Relaxed crystal structures

Mn2Pd (Pnma), relaxed in r2SCAN:
{"group": "Pnma", "cell": {"a": 5.547, "b": 3.865, "c": 8.26}, "sites": [["Mn", "4c", 0.1109, 0.25, 0.2488], ["Mn", "4c", 0.1434, 0.25, 0.5871], ["Pd", "4c", 0.1458, 0.25, 0.913]]}

Mn2Ir (Pnma), relaxed in r2SCAN:
{"group": "Pnma", "cell": {"a": 5.397, "b": 3.811, "c": 8.086}, "sites": [["Mn", "4c", 0.1161, 0.25, 0.2404], ["Mn", "4c", 0.1333, 0.25, 0.5831], ["Ir", "4c", 0.1323, 0.25, 0.9135]]}

Mn2Os (Pnma), relaxed in r2SCAN:
{"group": "Pnma", "cell": {"a": 5.386, "b": 3.779, "c": 8.026}, "sites": [["Mn", "4c", 0.1289, 0.25, 0.2474], ["Mn", "4c", 0.1211, 0.25, 0.5862], ["Os", "4c", 0.1183, 0.25, 0.9205]]}

Mn2Rh (Pnma), relaxed in r2SCAN:
{"group": "Pnma", "cell": {"a": 5.427, "b": 3.813, "c": 8.122}, "sites": [["Mn", "4c", 0.1119, 0.25, 0.2376], ["Mn", "4c", 0.1351, 0.25, 0.5816], ["Rh", "4c", 0.1366, 0.25, 0.9118]]}

MnIr2 (Pnma), relaxed in r2SCAN:
{"group": "Pnma", "cell": {"a": 5.373, "b": 3.854, "c": 8.026}, "sites": [["Ir", "4c", 0.1175, 0.25, 0.246], ["Ir", "4c", 0.1313, 0.25, 0.5836], ["Mn", "4c", 0.1298, 0.25, 0.9115]]}

Mn2Pt (Pnma), relaxed in r2SCAN:
{"group": "Pnma", "cell": {"a": 5.502, "b": 3.884, "c": 8.236}, "sites": [["Mn", "4c", 0.1093, 0.25, 0.2462], ["Mn", "4c", 0.1456, 0.25, 0.5858], ["Pt", "4c", 0.1515, 0.25, 0.9126]]}
